Relaxed structures from a DFT study of gaseous ScCl3(PH3); name: trichloro(phosphine)scandium

They can include metastable forms and fragments. An ion may have rearranged or come apart. Learned potentials proposed many of the starting structures.

The neutral form of ScCl3(PH3) (3 Cl, 3 H, 1 P and 1 Sc atoms, singlet), relaxed in ωB97X-D3(BJ):
8
pbc="F F F"
Sc -0.92 -1.153 -0.35
Cl 0.791 -2.501 -1.06
Cl -2.141 0.013 -1.897
Cl -1.728 -1.395 1.78
P 0.7 0.888 0.268
H 1.698 0.652 1.227
H 1.476 1.441 -0.762
H 0.124 2.055 0.795

The cation of ScCl3(PH3) (3 Cl, 3 H, 1 P and 1 Sc atoms, charge +1, doublet), relaxed in ωB97X-D3(BJ):
8
pbc="F F F"
Sc -1.143 -1.468 -0.419
Cl 1.031 -1.968 -0.87
Cl -1.718 0.358 -1.64
Cl -1.286 -0.92 1.784
P 0.549 0.701 0.203
H 1.499 0.361 1.17
H 1.245 1.146 -0.925
H -0.177 1.789 0.697

The anion of ScCl3(PH3) (3 Cl, 3 H, 1 P and 1 Sc atoms, charge -1, doublet), relaxed in ωB97X-D3(BJ):
8
pbc="F F F"
Sc -1.021 -0.914 -0.548
Cl 0.999 -2.017 -1.354
Cl -2.821 -0.952 -2.15
Cl -1.79 -0.795 1.762
P 0.785 0.831 0.375
H 1.712 0.407 1.36
H 1.738 1.424 -0.481
H 0.398 2.017 1.036

The neutral form of ScCl2(PH3) (2 Cl, 3 H, 1 P and 1 Sc atoms, doublet), relaxed in ωB97X-D3(BJ):
7
pbc="F F F"
Sc -1.503 0.291 0.626
Cl -2.187 -1.838 1.359
Cl -1.804 2.603 0.295
P 0.894 -0.202 -0.381
H 1.865 -0.867 0.393
H 1.091 -0.927 -1.574
H 1.644 0.94 -0.719

The cation of ScCl2(PH3) (2 Cl, 3 H, 1 P and 1 Sc atoms, charge +1, singlet), relaxed in ωB97X-D3(BJ):
7
pbc="F F F"
Sc -1.691 0.376 0.032
Cl -2.199 -1.498 1.092
Cl -1.35 2.257 1.143
P 0.862 -0.187 -0.529
H 1.563 -0.347 0.676
H 1.176 -1.37 -1.214
H 1.64 0.768 -1.2

The anion of ScCl2(PH3) (2 Cl, 3 H, 1 P and 1 Sc atoms, charge -1, triplet), relaxed in ωB97X-D3(BJ):
7
pbc="F F F"
Sc -1.244 0.431 1.13
Cl -2.225 -1.766 1.312
Cl -2.029 2.304 -0.171
P 0.892 -0.146 -0.318
H 1.785 -1.101 0.209
H 0.996 -0.62 -1.675
H 1.825 0.899 -0.486
